Relaxed structures: Im-3m Nb(110) on Fm-3m TaC(100)

4 cells of Nb(110) on 3 of TaC(100), with [001] along [011]; the film is strained by +1.4% and −4.4% in the plane and +1.9% along its normal. The learned potential PET-MAD placed the film on the substrate, for up to three pairs of terminations. DFT then relaxed up to 6 Å on each side of the interface, with the rest of the substrate held and the rest of the film rigid, and the same atoms of each slab alone.

The interface (C18Nb20Ta18), relaxed in r2SCAN+rVV10:
56
Lattice="3.1504 0 0 0 9.4512 0 0 0 36" pbc="T T F"
C 0.004 0.003 6.54
C 0.004 3.153 6.54
C 0.004 6.303 6.54
Ta 1.579 1.579 6.763
Ta 1.579 4.73 6.763
Ta 1.579 7.88 6.763
C 1.576 1.576 8.821
C 1.576 4.726 8.821
C 1.576 7.876 8.821
Ta 0 0 8.9
Ta 0 3.15 8.9
Ta 0 6.301 8.9
C 0 0 11.072
Ta 1.575 1.575 11.072
C 0 3.15 11.072
Ta 1.575 4.726 11.072
C 0 6.301 11.072
Ta 1.575 7.876 11.072
C 1.575 7.876 13.249
C 1.575 1.579 13.304
Ta 0 3.15 13.335
C 1.575 4.722 13.304
Ta 0 6.305 13.296
Ta 0 9.447 13.296
Ta 1.575 7.876 15.442
C 0 0.007 15.46
Ta 1.575 1.602 15.498
Ta 1.575 4.698 15.498
C 0 6.294 15.46
C 0 3.15 15.555
Ta 0 6.349 17.566
Ta 0 9.403 17.566
Ta 0 3.15 17.729
C 1.575 7.876 17.695
C 1.575 1.564 18.352
C 1.576 4.737 18.352
Nb 1.575 7.876 19.882
Nb 0 0.903 20.087
Nb 0.001 5.398 20.087
Nb 1.576 3.151 20.175
Nb 0.003 7.876 22.413
Nb 1.578 0.759 22.486
Nb 0.003 3.151 22.537
Nb 1.578 5.542 22.486
Nb 0.005 0.788 24.83
Nb 1.58 3.15 24.83
Nb 0.005 5.513 24.83
Nb 1.58 7.876 24.83
Nb 1.578 0.791 27.206
Nb 0.003 3.154 27.206
Nb 1.578 5.516 27.206
Nb 0.003 7.879 27.206
Nb 3.148 0.787 29.471
Nb 1.573 3.15 29.471
Nb 3.148 5.513 29.471
Nb 1.573 7.875 29.471

The strained slab of Im-3m Nb(110) alone (Nb20), relaxed in r2SCAN+rVV10:
20
Lattice="3.1504 0 0 0 9.4512 0 0 0 22.4" pbc="T T F"
Nb 0.007 0.782 6.558
Nb 1.582 3.145 6.558
Nb 0.007 5.507 6.558
Nb 1.582 7.87 6.558
Nb 1.588 0.784 8.828
Nb 0.013 3.147 8.828
Nb 1.588 5.51 8.828
Nb 0.013 7.873 8.828
Nb 0.017 0.782 11.2
Nb 1.592 3.145 11.2
Nb 0.017 5.508 11.2
Nb 1.592 7.87 11.2
Nb 1.59 0.785 13.576
Nb 0.015 3.148 13.576
Nb 1.59 5.511 13.576
Nb 0.015 7.873 13.576
Nb 0.009 0.781 15.842
Nb 1.584 3.144 15.842
Nb 0.009 5.507 15.842
Nb 1.584 7.87 15.842
